Relaxed structures from a DFT study of In on Si's site at the C core of the basal 90° Shockley partial in SiC (P63mc)

They can include metastable forms and reference structures, such as a clean host or a free molecule. Learned potentials proposed many of the starting structures, and made any amorphous part.

The defect in the dipole's cell (C448InSi447, charge -1), relaxed in r2SCAN:
896
Lattice="19.5527 -20.1928 -1.5565 17.7566 20.1928 1.5522 0 0 12.3107" pbc="T T T"
C 8.895 -5.509 -0.067
C 17.576 -17.965 -0.011
Si 19.368 -17.342 -0.005
C 19.453 -15.448 -0.007
Si 15.938 -14.796 -0.009
Si 21.242 -14.822 -0.008
C 15.97 -12.907 -0.01
C 21.283 -12.919 -0.011
Si 14.206 -12.277 -0.011
Si 19.512 -12.288 -0.01
Si 24.85 -12.301 -0.018
C 14.205 -10.405 -0.014
C 19.521 -10.396 -0.011
C 24.863 -10.389 -0.013
Si 12.429 -9.793 -0.015
Si 17.743 -9.767 -0.012
Si 23.083 -9.751 -0.011
Si 28.433 -9.755 -0.015
C 12.414 -7.923 -0.021
C 17.723 -7.875 -0.012
C 23.076 -7.841 -0.01
C 28.442 -7.825 -0.008
Si 8.886 -7.354 -0.036
Si 14.175 -7.291 -0.016
Si 19.491 -7.241 -0.011
Si 24.858 -7.194 -0.008
Si 30.235 -7.203 -0.016
C 14.14 -5.421 -0.015
C 19.44 -5.352 -0.01
C 24.831 -5.283 -0.004
C 30.261 -5.285 -0.02
Si 10.655 -4.893 -0.026
Si 5.41 -4.814 -0.021
Si 15.881 -4.754 -0.011
Si 21.204 -4.705 -0.01
Si 32.082 -4.688 -0.01
Si 26.62 -4.616 0.031
C 10.687 -3.07 -0.025
C 5.487 -2.93 -0.018
C 15.792 -2.865 -0.006
C 21.091 -2.811 -0.013
C 32.163 -2.783 -0.015
Si 14.006 -2.266 -0.005
Si 3.793 -2.236 0.014
Si 19.271 -2.199 -0.009
Si 24.644 -2.115 0.011
Si 30.375 -2.107 -0.028
C 13.828 -0.377 0.001
C 19.064 -0.314 -0.007
C 36.008 -0.303 -0.002
C 26.565 -2.682 0.092
C 4.056 -0.343 0.077
Si 5.943 0.247 0.135
Si 12.025 0.199 0.054
Si 27.17 0.537 0.371
In 9.332 0.227 1.088
C 8.086 -3.011 1.335
Si 8.037 -4.861 1.449
Si 25.08 0.535 1.403
C 8.901 2.326 1.448
C 20.227 -17.979 1.537
Si 22.036 -17.361 1.542
C 22.116 -15.463 1.533
C 16.805 -15.433 1.529
Si 18.584 -14.808 1.53
Si 23.917 -14.845 1.527
C 13.325 -12.885 1.528
C 18.623 -12.913 1.528
C 23.952 -12.931 1.524
Si 16.857 -12.283 1.527
Si 22.178 -12.292 1.528
C 11.549 -10.414 1.525
C 16.861 -10.401 1.526
C 22.19 -10.391 1.528
C 27.539 -10.398 1.524
Si 9.773 -9.809 1.523
Si 15.085 -9.78 1.526
Si 20.408 -9.761 1.528
Si 25.759 -9.748 1.526
C 9.766 -7.947 1.51
C 15.066 -7.9 1.524
C 20.392 -7.861 1.528
C 25.762 -7.826 1.53
Si 11.532 -7.328 1.524
Si 16.826 -7.259 1.527
Si 22.168 -7.223 1.529
Si 27.549 -7.184 1.535
C 6.261 -5.454 1.516
C 11.516 -5.472 1.526
C 16.778 -5.376 1.529
C 22.121 -5.329 1.53
C 27.558 -5.264 1.547
Si 13.256 -4.803 1.525
Si 18.53 -4.727 1.529
Si 23.893 -4.674 1.533
Si 29.385 -4.654 1.533
C 2.888 -2.87 1.545
C 13.202 -2.931 1.535
C 18.422 -2.835 1.531
C 23.779 -2.78 1.535
C 29.455 -2.757 1.534
Si 6.375 -2.361 1.529
Si 11.435 -2.335 1.52
Si 16.618 -2.22 1.537
Si 21.941 -2.174 1.531
Si 33.117 -2.173 1.529
C 21.697 -0.293 1.528
C 33.358 -0.281 1.502
Si 19.897 0.327 1.537
Si 35.16 0.336 1.527
Si 29.926 0.395 1.525
C 14.379 2.171 1.544
C 19.725 2.219 1.539
Si 10.721 2.788 1.52
Si 16.148 2.816 1.541
Si 21.468 2.864 1.538
Si 31.857 2.893 1.545
C 5.243 4.707 1.54
C 10.694 4.694 1.532
C 16.065 4.71 1.54
C 21.395 4.749 1.544
C 31.92 4.778 1.544
Si 7.05 5.329 1.512
Si 12.469 5.326 1.538
Si 17.834 5.353 1.541
Si 28.425 5.457 1.548
C 7.073 7.249 1.529
C 12.447 7.238 1.54
C 17.797 7.249 1.542
C 23.118 7.281 1.547
C 28.425 7.32 1.542
Si 10.654 7.861 1.538
Si 16.011 7.868 1.542
Si 21.34 7.886 1.544
Si 26.65 7.914 1.548
C 10.658 9.78 1.542
C 16.006 9.764 1.544
C 21.328 9.763 1.543
C 26.644 9.773 1.538
Si 14.229 10.403 1.544
Si 19.557 10.395 1.544
Si 24.868 10.382 1.54
C 24.867 12.247 1.535
C 14.252 12.31 1.547
C 19.571 12.286 1.546
Si 16.041 12.93 1.548
Si 21.348 12.898 1.543
C 21.389 14.779 1.545
Si 27.662 -2.092 1.608
C 11.334 -0.506 1.57
C 1.34 -0.316 1.555
C 16.406 -0.335 1.553
Si 3.15 0.304 1.575
Si 14.578 0.274 1.573
C 3.346 2.197 1.557
C 30.082 2.288 1.559
C 24.911 2.386 1.551
Si 5.177 2.801 1.552
Si 26.662 2.991 1.602
C 26.664 4.845 1.573
Si 23.145 5.403 1.55
C 16.096 14.824 1.551
Si 17.893 15.45 1.552
C 18.003 17.346 1.559
Si 16.256 17.995 1.555
C 28.156 -0.239 1.738
C 6.694 -0.537 1.797
C 8.164 -0.593 2.621
Si 8.791 -2.35 2.911
Si 8.883 -7.338 3.043
C 8.878 -5.481 3.016
Si 10.617 -4.829 3.044
C 10.572 -2.943 3.046
Si 24.685 -2.119 3.044
C 24.413 -0.237 3
C 30.819 -0.248 3.016
Si 22.556 0.36 3.047
Si 7.921 2.773 2.99
C 7.935 4.689 3.048
C 17.572 -17.965 3.069
Si 19.364 -17.341 3.074
C 19.45 -15.448 3.07
Si 15.949 -14.783 3.069
Si 21.239 -14.821 3.07
C 15.976 -12.899 3.068
C 21.281 -12.918 3.067
Si 14.208 -12.279 3.068
Si 19.51 -12.288 3.068
Si 24.851 -12.302 3.062
C 14.207 -10.408 3.066
C 19.52 -10.396 3.067
C 24.865 -10.39 3.065
Si 12.432 -9.797 3.063
Si 17.742 -9.768 3.067
Si 23.083 -9.752 3.067
Si 28.433 -9.754 3.066
C 12.421 -7.932 3.058
C 17.722 -7.877 3.066
C 23.077 -7.841 3.068
C 28.443 -7.825 3.075
Si 14.176 -7.29 3.063
Si 19.49 -7.242 3.067
Si 24.859 -7.196 3.068
Si 30.235 -7.203 3.076
C 14.141 -5.418 3.064
C 19.439 -5.353 3.069
C 24.833 -5.286 3.069
C 30.263 -5.286 3.085
Si 5.413 -4.818 3.068
Si 15.879 -4.75 3.068
Si 21.202 -4.707 3.069
Si 32.089 -4.696 3.076
Si 26.623 -4.618 3.076
C 5.497 -2.944 3.079
C 15.784 -2.859 3.075
C 21.085 -2.816 3.069
C 32.182 -2.801 3.08
C 26.573 -2.686 3.079
Si 13.991 -2.254 3.078
Si 3.787 -2.246 3.086
Si 19.268 -2.2 3.071
Si 30.413 -2.111 3.071
C 13.735 -0.371 3.143
C 3.948 -0.346 3.126
C 19.054 -0.316 3.07
C 35.996 -0.302 3.078
Si 0.5 0.321 3.098
Si 17.252 0.308 3.081
Si 32.562 0.361 3.054
C 6.052 2.142 3.081
C 11.649 2.113 3.075
C 17.07 2.202 3.078
C 22.355 2.246 3.079
C 32.709 2.255 3.078
C 27.526 2.376 3.148
Si 13.441 2.774 3.082
Si 18.823 2.842 3.076
Si 24.07 2.929 3.1
Si 34.484 2.87 3.079
Si 29.276 2.998 3.094
C 13.374 4.68 3.078
C 18.74 4.729 3.079
C 24.03 4.8 3.1
C 29.299 4.849 3.083
Si 9.752 5.293 3.067
Si 15.152 5.332 3.081
Si 20.498 5.373 3.081
Si 25.782 5.444 3.107
Si 31.069 5.435 3.083
C 9.756 7.223 3.077
C 15.121 7.238 3.081
C 20.462 7.261 3.082
C 25.769 7.309 3.091
Si 7.975 7.873 3.073
Si 13.332 7.863 3.082
Si 18.681 7.877 3.081
Si 23.993 7.903 3.085
Si 29.31 7.917 3.082
C 13.332 9.771 3.084
C 18.671 9.764 3.082
C 23.983 9.768 3.08
Si 11.553 10.423 3.082
Si 16.898 10.398 3.083
Si 22.212 10.391 3.081
C 11.569 12.347 3.086
C 16.919 12.297 3.085
C 22.218 12.27 3.081
Si 18.7 12.918 3.085
Si 23.994 12.872 3.074
Si 13.367 12.952 3.085
C 18.754 14.808 3.089
C 13.412 14.853 3.087
Si 20.541 15.428 3.087
Si 15.223 15.467 3.089
C 15.327 17.366 3.091
Si 18.912 17.98 3.098
Si 5.741 0.243 3.175
Si 11.84 0.201 3.152
Si 27.876 0.565 3.444
Si 8.292 0.21 4.319
C 8.055 -3.026 4.506
Si 29.969 0.54 4.473
C 8.774 2.091 4.51
C 20.224 -17.978 4.613
Si 22.032 -17.357 4.619
C 22.113 -15.461 4.609
C 16.802 -15.435 4.608
Si 18.582 -14.81 4.61
Si 23.914 -14.844 4.603
C 13.322 -12.892 4.607
C 18.622 -12.913 4.607
C 23.95 -12.931 4.601
Si 16.856 -12.282 4.607
Si 22.176 -12.292 4.605
C 11.55 -10.414 4.602
C 16.86 -10.4 4.606
C 22.19 -10.391 4.605
C 27.539 -10.4 4.602
Si 9.773 -9.809 4.597
Si 15.085 -9.778 4.604
Si 20.409 -9.76 4.606
Si 25.76 -9.748 4.604
C 9.766 -7.948 4.582
C 15.066 -7.897 4.603
C 20.395 -7.86 4.606
C 25.761 -7.825 4.608
Si 11.529 -7.324 4.586
Si 16.826 -7.258 4.605
Si 22.171 -7.221 4.607
Si 27.545 -7.175 4.614
C 6.256 -5.47 4.6
C 11.509 -5.463 4.578
C 16.777 -5.375 4.607
C 22.128 -5.324 4.607
C 27.535 -5.24 4.626
Si 8.021 -4.873 4.56
Si 13.249 -4.801 4.598
Si 18.529 -4.727 4.608
Si 23.905 -4.667 4.606
Si 29.34 -4.602 4.61
C 2.887 -2.866 4.625
C 13.185 -2.922 4.605
C 18.419 -2.835 4.611
C 23.813 -2.765 4.598
C 29.338 -2.629 4.606
Si 11.411 -2.367 4.612
Si 6.378 -2.297 4.617
Si 16.618 -2.218 4.613
Si 21.954 -2.172 4.601
Si 33.128 -2.174 4.611
C 1.345 -0.316 4.648
C 16.422 -0.332 4.623
C 21.699 -0.293 4.577
C 33.359 -0.282 4.609
Si 14.609 0.283 4.636
Si 19.897 0.327 4.598
Si 35.157 0.337 4.62
Si 25.12 0.387 4.599
C 3.356 2.193 4.644
C 14.397 2.178 4.617
C 19.721 2.22 4.613
C 24.958 2.285 4.632
C 30.14 2.39 4.622
Si 10.669 2.674 4.592
Si 5.193 2.789 4.638
Si 16.158 2.822 4.616
Si 21.462 2.865 4.615
Si 31.891 2.936 4.619
C 10.649 4.621 4.608
C 5.248 4.699 4.623
C 16.071 4.713 4.618
C 21.393 4.75 4.62
C 26.662 4.832 4.649
C 31.94 4.807 4.62
Si 7.055 5.318 4.599
Si 12.446 5.293 4.613
Si 17.838 5.355 4.618
Si 23.139 5.416 4.626
Si 28.425 5.446 4.631
C 7.074 7.243 4.612
C 12.433 7.218 4.617
C 17.798 7.251 4.62
C 23.114 7.289 4.624
C 28.425 7.313 4.623
Si 10.651 7.859 4.615
Si 16.012 7.869 4.619
Si 21.338 7.89 4.621
Si 26.651 7.913 4.626
C 10.658 9.779 4.62
C 16.006 9.765 4.621
C 21.327 9.766 4.62
C 26.643 9.771 4.615
Si 14.229 10.406 4.622
Si 19.557 10.396 4.621
Si 24.869 10.384 4.617
C 14.251 12.313 4.624
C 19.571 12.286 4.623
C 24.868 12.252 4.612
Si 16.041 12.931 4.624
Si 21.348 12.898 4.621
C 16.095 14.825 4.627
C 21.389 14.778 4.624
Si 17.893 15.451 4.628
C 18.002 17.349 4.635
Si 16.253 17.995 4.632
Si 27.381 -2.063 4.674
C 6.546 -0.399 4.731
Si 3.162 0.3 4.679
Si 26.668 2.972 4.675
C 11.024 -0.537 4.815
C 26.895 -0.232 4.799
C 9.475 -0.554 5.508
Si 8.972 -2.39 5.969
C 17.575 -17.965 6.145
C 19.451 -15.448 6.149
Si 15.938 -14.796 6.146
Si 21.24 -14.822 6.148
C 15.97 -12.907 6.145
C 21.281 -12.918 6.145
Si 14.205 -12.277 6.144
Si 19.511 -12.287 6.145
Si 24.851 -12.304 6.138
C 14.205 -10.406 6.142
C 19.521 -10.396 6.144
C 24.865 -10.392 6.142
Si 12.429 -9.792 6.14
Si 17.743 -9.766 6.144
Si 23.083 -9.752 6.144
Si 28.434 -9.754 6.14
C 12.414 -7.921 6.134
C 17.724 -7.875 6.143
C 23.077 -7.842 6.146
C 28.443 -7.825 6.147
Si 8.885 -7.356 6.121
Si 14.173 -7.285 6.14
Si 19.491 -7.241 6.144
Si 24.859 -7.195 6.147
Si 30.236 -7.202 6.139
C 8.892 -5.511 6.094
C 14.134 -5.41 6.142
C 19.441 -5.352 6.145
C 30.261 -5.285 6.135
Si 10.646 -4.888 6.131
Si 5.408 -4.814 6.136
Si 15.877 -4.75 6.144
Si 21.204 -4.705 6.145
Si 32.082 -4.688 6.145
C 10.655 -3.059 6.138
C 5.482 -2.932 6.14
C 21.092 -2.811 6.142
C 32.163 -2.782 6.141
Si 13.989 -2.256 6.149
Si 19.273 -2.198 6.146
Si 30.375 -2.107 6.128
C 19.067 -0.313 6.149
C 24.236 -0.261 6.103
C 30.641 -0.216 6.08
Si 22.492 0.351 6.127
Si 32.495 0.371 6.127
C 11.685 2.119 6.136
C 22.346 2.246 6.15
Si 7.945 2.728 6.096
Si 13.461 2.79 6.147
C 7.95 4.656 6.131
Si 9.755 5.283 6.144
Si 7.976 7.872 6.15
Si 19.367 -17.342 6.151
C 24.831 -5.283 6.152
Si 26.62 -4.616 6.186
C 15.779 -2.86 6.15
C 26.566 -2.682 6.247
Si 3.785 -2.238 6.172
Si 24.644 -2.115 6.167
C 13.79 -0.369 6.173
C 4.025 -0.344 6.24
C 36.005 -0.304 6.155
Si 11.987 0.223 6.207
Si 0.492 0.323 6.175
Si 17.253 0.31 6.16
C 6.085 2.149 6.195
C 17.07 2.203 6.158
C 32.696 2.256 6.157
C 27.514 2.354 6.227
Si 18.824 2.84 6.156
Si 24.065 2.934 6.154
Si 29.267 2.946 6.176
Si 34.479 2.867 6.161
C 13.379 4.687 6.153
C 18.741 4.729 6.158
C 24.027 4.802 6.158
C 29.292 4.818 6.169
Si 15.156 5.336 6.155
Si 20.499 5.372 6.159
Si 25.781 5.442 6.181
Si 31.062 5.424 6.161
C 9.756 7.216 6.152
C 15.122 7.24 6.157
C 20.462 7.261 6.16
C 25.768 7.308 6.167
Si 13.332 7.859 6.155
Si 18.682 7.877 6.159
Si 23.993 7.902 6.162
Si 29.31 7.918 6.159
C 13.333 9.766 6.158
C 18.671 9.764 6.16
C 23.983 9.768 6.157
Si 11.555 10.417 6.159
Si 16.898 10.398 6.161
Si 22.211 10.389 6.159
C 11.575 12.335 6.164
C 16.918 12.297 6.163
C 22.216 12.267 6.159
Si 13.37 12.95 6.165
Si 18.7 12.918 6.163
Si 23.992 12.864 6.153
C 13.418 14.849 6.169
C 18.753 14.808 6.166
Si 20.54 15.43 6.165
Si 15.226 15.466 6.168
C 15.334 17.364 6.172
Si 18.911 17.98 6.179
Si 5.895 0.248 6.3
Si 27.17 0.537 6.526
Si 9.405 0.203 7.338
C 8.073 -3.025 7.52
Si 8.032 -4.874 7.613
Si 25.08 0.535 7.559
C 8.966 2.103 7.569
C 20.225 -17.979 7.694
Si 22.035 -17.36 7.698
C 22.114 -15.462 7.689
C 16.804 -15.433 7.685
Si 18.583 -14.808 7.685
Si 23.915 -14.845 7.681
C 13.326 -12.886 7.683
C 18.622 -12.912 7.684
C 23.949 -12.932 7.679
Si 16.856 -12.282 7.683
Si 22.176 -12.292 7.683
C 11.55 -10.415 7.68
C 16.861 -10.4 7.681
C 22.19 -10.391 7.683
C 27.54 -10.399 7.677
Si 9.774 -9.811 7.678
Si 15.085 -9.779 7.68
Si 20.408 -9.761 7.683
Si 25.76 -9.749 7.681
C 9.768 -7.951 7.665
C 15.066 -7.898 7.677
C 20.393 -7.861 7.683
C 25.763 -7.826 7.685
Si 11.531 -7.327 7.678
Si 16.826 -7.258 7.681
Si 22.168 -7.224 7.684
Si 27.55 -7.184 7.69
C 6.257 -5.459 7.672
C 11.512 -5.469 7.68
C 16.778 -5.375 7.682
C 22.122 -5.329 7.685
C 27.558 -5.264 7.702
Si 13.244 -4.79 7.68
Si 18.53 -4.727 7.683
Si 23.894 -4.674 7.688
Si 29.385 -4.654 7.689
C 2.883 -2.872 7.702
C 13.173 -2.901 7.689
C 18.421 -2.834 7.684
C 23.779 -2.78 7.69
C 29.455 -2.757 7.689
Si 6.369 -2.361 7.679
Si 11.396 -2.315 7.673
Si 16.618 -2.218 7.688
Si 21.943 -2.174 7.686
Si 33.117 -2.173 7.685
C 11.158 -0.425 7.733
C 1.334 -0.316 7.716
C 16.406 -0.332 7.703
C 21.699 -0.292 7.683
C 33.357 -0.281 7.659
Si 3.141 0.304 7.737
Si 14.583 0.281 7.724
Si 19.9 0.328 7.692
Si 35.158 0.336 7.684
Si 29.926 0.395 7.681
C 3.345 2.197 7.715
C 14.384 2.177 7.699
C 19.726 2.22 7.694
C 30.082 2.288 7.714
C 24.911 2.386 7.706
Si 5.177 2.801 7.709
Si 10.752 2.754 7.669
Si 16.152 2.82 7.696
Si 21.468 2.865 7.693
Si 31.857 2.893 7.701
C 5.243 4.705 7.697
C 10.685 4.662 7.686
C 16.067 4.712 7.695
C 21.396 4.749 7.699
C 26.664 4.845 7.729
C 31.92 4.778 7.699
Si 7.053 5.315 7.667
Si 12.466 5.314 7.693
Si 17.836 5.354 7.696
Si 23.146 5.403 7.706
Si 28.425 5.457 7.704
C 7.074 7.239 7.684
C 12.442 7.228 7.695
C 17.797 7.25 7.698
C 23.118 7.281 7.702
C 28.425 7.319 7.698
Si 10.653 7.856 7.693
Si 16.011 7.868 7.697
Si 21.341 7.886 7.699
Si 26.65 7.914 7.703
C 10.658 9.777 7.697
C 16.006 9.764 7.699
C 21.328 9.763 7.698
C 26.644 9.773 7.693
Si 14.229 10.402 7.699
Si 19.557 10.395 7.699
Si 24.867 10.382 7.695
C 24.867 12.247 7.691
C 14.251 12.31 7.703
C 19.571 12.285 7.701
Si 16.041 12.929 7.703
Si 21.347 12.898 7.698
C 16.095 14.824 7.706
C 21.387 14.778 7.701
Si 17.892 15.45 7.707
C 18.002 17.346 7.715
Si 16.255 17.994 7.711
Si 27.662 -2.092 7.763
Si 26.662 2.991 7.757
C 6.716 -0.52 7.902
C 28.156 -0.239 7.893
C 8.234 -0.513 8.576
Si 8.806 -2.341 9.071
Si 7.941 2.725 9.135
C 17.571 -17.964 9.224
Si 19.364 -17.34 9.229
C 19.449 -15.447 9.226
Si 15.949 -14.783 9.224
Si 21.239 -14.82 9.225
C 15.977 -12.899 9.223
C 21.28 -12.918 9.222
Si 14.208 -12.279 9.223
Si 19.51 -12.287 9.223
Si 24.851 -12.301 9.213
C 14.208 -10.409 9.22
C 19.52 -10.396 9.222
C 24.864 -10.39 9.22
Si 12.433 -9.798 9.218
Si 17.742 -9.768 9.221
Si 23.083 -9.752 9.222
Si 28.433 -9.754 9.22
C 12.421 -7.933 9.211
C 17.722 -7.877 9.22
C 23.077 -7.841 9.223
C 28.443 -7.825 9.23
Si 8.885 -7.346 9.198
Si 14.176 -7.289 9.214
Si 19.49 -7.242 9.222
Si 24.859 -7.196 9.224
Si 30.235 -7.203 9.231
C 8.881 -5.492 9.17
C 14.141 -5.416 9.211
C 19.439 -5.353 9.223
C 24.833 -5.286 9.224
C 30.263 -5.286 9.24
Si 5.41 -4.819 9.222
Si 10.618 -4.834 9.2
Si 15.88 -4.75 9.22
Si 21.202 -4.707 9.223
Si 32.088 -4.696 9.231
Si 26.623 -4.618 9.231
C 5.492 -2.942 9.23
C 10.577 -2.944 9.203
C 15.785 -2.858 9.223
C 21.086 -2.816 9.223
C 32.182 -2.801 9.236
C 26.574 -2.686 9.234
Si 13.995 -2.254 9.229
Si 3.785 -2.248 9.241
Si 19.269 -2.2 9.224
Si 24.685 -2.119 9.199
Si 30.413 -2.111 9.227
C 19.056 -0.316 9.222
C 35.995 -0.302 9.235
C 24.413 -0.236 9.155
C 30.818 -0.248 9.171
Si 17.257 0.309 9.232
Si 22.557 0.36 9.203
Si 32.562 0.361 9.21
C 6.064 2.133 9.231
C 11.665 2.114 9.236
C 17.071 2.203 9.233
C 22.355 2.246 9.235
C 32.708 2.255 9.234
Si 13.451 2.778 9.241
Si 18.824 2.842 9.231
Si 34.483 2.87 9.235
Si 29.276 2.998 9.249
C 7.948 4.653 9.183
C 13.376 4.681 9.234
C 18.74 4.73 9.234
C 29.299 4.849 9.238
Si 9.756 5.28 9.221
Si 15.154 5.333 9.236
Si 20.499 5.373 9.237
Si 31.069 5.435 9.238
C 9.755 7.214 9.231
C 15.121 7.239 9.236
C 20.462 7.261 9.237
C 25.769 7.309 9.246
Si 7.976 7.873 9.224
Si 13.331 7.86 9.237
Si 18.682 7.877 9.236
Si 23.993 7.902 9.241
Si 29.31 7.916 9.237
C 13.332 9.769 9.238
C 18.671 9.764 9.237
C 23.983 9.767 9.235
Si 11.553 10.422 9.237
Si 16.898 10.398 9.238
Si 22.211 10.39 9.236
C 11.569 12.347 9.241
C 16.918 12.297 9.241
C 22.217 12.268 9.236
Si 18.7 12.918 9.241
Si 23.992 12.868 9.229
Si 13.367 12.952 9.24
C 18.752 14.807 9.244
C 13.412 14.853 9.242
Si 20.539 15.427 9.243
Si 15.222 15.467 9.244
C 15.327 17.366 9.247
C 13.731 -0.37 9.274
C 3.969 -0.349 9.277
Si 5.768 0.235 9.313
Si 11.859 0.204 9.318
Si 0.498 0.322 9.256
C 27.526 2.376 9.304
Si 24.07 2.929 9.256
C 24.03 4.8 9.256
Si 25.782 5.444 9.262
Si 18.909 17.979 9.255
Si 27.875 0.564 9.599
Si 8.356 0.207 10.383
C 8.042 -3.045 10.633
Si 29.969 0.54 10.629
C 9.768 -7.951 10.738
Si 11.531 -7.327 10.741
C 11.515 -5.467 10.729
Si 8.016 -4.886 10.704
C 21.698 -0.293 10.733
C 8.789 2.092 10.67
Si 7.054 5.32 10.737
C 20.226 -17.977 10.767
Si 22.035 -17.357 10.771
C 22.116 -15.46 10.763
C 16.803 -15.435 10.764
Si 18.582 -14.81 10.765
Si 23.917 -14.844 10.755
C 13.322 -12.892 10.762
C 18.622 -12.913 10.763
C 23.952 -12.931 10.754
Si 16.857 -12.282 10.763
Si 22.177 -12.292 10.76
C 11.55 -10.415 10.757
C 16.861 -10.4 10.761
C 22.19 -10.391 10.761
C 27.538 -10.4 10.755
Si 9.774 -9.811 10.753
Si 15.085 -9.778 10.758
Si 20.409 -9.76 10.761
Si 25.76 -9.747 10.759
C 15.066 -7.898 10.755
C 20.394 -7.859 10.761
C 25.761 -7.824 10.763
Si 16.826 -7.259 10.759
Si 22.17 -7.221 10.762
Si 27.545 -7.175 10.769
C 6.252 -5.475 10.753
C 16.778 -5.376 10.759
C 22.128 -5.324 10.762
C 27.535 -5.24 10.781
Si 13.26 -4.81 10.752
Si 18.53 -4.728 10.762
Si 23.905 -4.667 10.761
Si 29.34 -4.603 10.765
C 2.888 -2.866 10.781
C 13.214 -2.94 10.755
C 18.421 -2.836 10.763
C 23.813 -2.765 10.753
C 29.337 -2.629 10.762
Si 11.453 -2.381 10.759
Si 6.383 -2.308 10.768
Si 16.622 -2.22 10.765
Si 21.953 -2.172 10.756
Si 33.128 -2.174 10.767
Si 27.381 -2.063 10.829
C 1.355 -0.316 10.802
C 16.427 -0.334 10.767
C 33.358 -0.282 10.765
Si 3.178 0.3 10.832
Si 14.616 0.281 10.78
Si 19.896 0.327 10.753
Si 35.156 0.337 10.776
Si 25.12 0.387 10.755
C 3.361 2.192 10.795
C 14.397 2.177 10.774
C 19.72 2.219 10.769
C 24.958 2.285 10.787
C 30.14 2.39 10.778
Si 10.68 2.676 10.756
Si 5.198 2.787 10.789
Si 16.158 2.821 10.773
Si 21.461 2.864 10.771
Si 31.89 2.936 10.775
Si 26.668 2.972 10.831
C 10.651 4.622 10.766
C 5.25 4.697 10.772
C 16.071 4.713 10.773
C 21.392 4.75 10.775
C 26.662 4.832 10.804
C 31.939 4.807 10.775
Si 12.448 5.294 10.771
Si 17.838 5.355 10.774
Si 23.139 5.415 10.782
Si 28.425 5.446 10.787
C 7.073 7.244 10.754
C 12.434 7.218 10.773
C 17.799 7.25 10.775
C 23.114 7.289 10.779
C 28.425 7.313 10.778
Si 10.651 7.859 10.769
Si 16.012 7.869 10.775
Si 21.338 7.889 10.777
Si 26.651 7.912 10.781
C 10.658 9.779 10.774
C 16.007 9.765 10.776
C 21.326 9.765 10.775
C 26.644 9.77 10.771
Si 14.229 10.406 10.776
Si 19.556 10.395 10.777
Si 24.868 10.382 10.772
C 24.867 12.249 10.767
C 14.251 12.313 10.779
C 19.57 12.285 10.778
Si 16.041 12.93 10.78
Si 21.347 12.897 10.777
C 16.095 14.825 10.783
C 21.387 14.777 10.779
Si 17.892 15.451 10.784
C 18 17.349 10.792
Si 16.252 17.995 10.789
C 11.107 -0.557 10.919
C 6.618 -0.41 10.854
C 26.895 -0.232 10.955
C 9.576 -0.69 11.354
Si 9.014 -2.397 12.055
C 30.641 -0.216 12.236
C 24.235 -0.261 12.258
Si 0.497 0.323 12.327
Si 17.248 0.307 12.315
Si 22.491 0.35 12.283
Si 32.495 0.371 12.282
C 11.672 2.112 12.303
C 6.089 2.153 12.343
C 17.068 2.201 12.314
C 22.346 2.246 12.306
C 32.696 2.256 12.312
Si 7.933 2.782 12.254
Si 13.451 2.785 12.307
Si 18.823 2.839 12.311
Si 24.064 2.934 12.309
Si 29.267 2.946 12.332
Si 34.479 2.867 12.316
C 7.938 4.697 12.266
C 13.379 4.687 12.31
C 18.74 4.727 12.313
C 24.027 4.802 12.314
C 29.292 4.818 12.324
Si 9.754 5.296 12.299
Si 15.155 5.334 12.31
Si 20.499 5.371 12.315
Si 25.781 5.442 12.336
Si 31.063 5.424 12.316
C 9.757 7.225 12.306
C 15.123 7.239 12.312
C 20.462 7.26 12.316
C 25.769 7.307 12.322
Si 7.975 7.873 12.301
Si 13.334 7.862 12.31
Si 18.681 7.877 12.315
Si 23.993 7.902 12.318
Si 29.31 7.918 12.315
C 13.334 9.769 12.313
C 18.671 9.764 12.316
C 23.983 9.767 12.312
Si 11.555 10.418 12.314
Si 16.898 10.398 12.316
Si 22.21 10.388 12.314
C 11.575 12.336 12.319
C 16.918 12.297 12.318
C 22.215 12.264 12.314
Si 13.37 12.95 12.32
Si 18.7 12.918 12.318
Si 23.989 12.859 12.308
C 13.418 14.849 12.324
C 18.753 14.808 12.321
Si 20.54 15.43 12.321
Si 15.225 15.466 12.323
C 15.333 17.364 12.328
Si 18.913 17.98 12.334
C 27.514 2.354 12.383
